Relaxed crystal structures

V2OTe2 (I4/mmm), relaxed in r2SCAN+rVV10:
{"group": "I4/mmm", "cell": {"a": 3.952, "c": 13.726}, "sites": [["V", "4c", 0, 0.5, 0], ["O", "2a", 0, 0, 0], ["Te", "4e", 0, 0, 0.3571]]}

VTe (P63/mmc), relaxed in HSE06:
{"group": "P6_3/mmc", "cell": {"a": 4.182, "c": 6.135}, "sites": [["V", "2a", 0, 0, 0], ["Te", "2c", "1/3", "2/3", 0.25]]}

Mn3VTe4 (P63/mmc), relaxed in r2SCAN+rVV10:
{"group": "P6_3/mmc", "cell": {"a": 8.254, "c": 6.451}, "sites": [["V", "2a", 0, 0, 0], ["Mn", "6g", 0.5, 0, 0], ["Te", "6h", 0.1647, 0.3294, 0.25], ["Te", "2d", "2/3", "1/3", 0.25]]}

VTe2 (Pnnm), relaxed in r2SCAN+rVV10:
{"group": "Pnnm", "cell": {"a": 5.598, "b": 6.788, "c": 4.147}, "sites": [["V", "2a", 0, 0, 0], ["Te", "4g", 0.2053, 0.3724, 0]]}

ZnV2OTe2 (I-4m2), relaxed in r2SCAN+rVV10:
{"group": "I-4m2", "cell": {"a": 4.084, "c": 14.734}, "sites": [["V", "4f", 0, 0.5, -0.0098], ["O", "2a", 0, 0, 0], ["Te", "4e", 0, 0, 0.3632], ["Zn", "2c", 0, 0.5, 0.25]]}

BaV2OTe2 (P4/mmm), relaxed in r2SCAN+rVV10:
{"group": "P4/mmm", "cell": {"a": 4.182, "c": 7.788}, "sites": [["V", "2f", 0, 0.5, 0], ["O", "1a", 0, 0, 0], ["Te", "2h", 0.5, 0.5, 0.2504], ["Ba", "1b", 0, 0, 0.5]]}

V4PoTe3 (Pmm2), relaxed in r2SCAN+rVV10:
{"group": "Pmm2", "cell": {"a": 6.149, "b": 4.21, "c": 7.2}, "sites": [["V", "2e", 0.2564, 0, -0.003], ["V", "2f", 0.2543, 0.5, 0.5119], ["Po", "1a", 0, 0, 0.3369], ["Te", "1b", 0, 0.5, 0.8418], ["Te", "1c", 0.5, 0, 0.6663], ["Te", "1d", 0.5, 0.5, 0.1714]]}

VTe (P63/mmc), relaxed in r2SCAN+rVV10:
{"group": "P6_3/mmc", "cell": {"a": 4.162, "c": 12.259}, "sites": [["V", "4f", "1/3", "2/3", 0.1276], ["Te", "2a", 0, 0, 0], ["Te", "2d", "1/3", "2/3", 0.75]]}
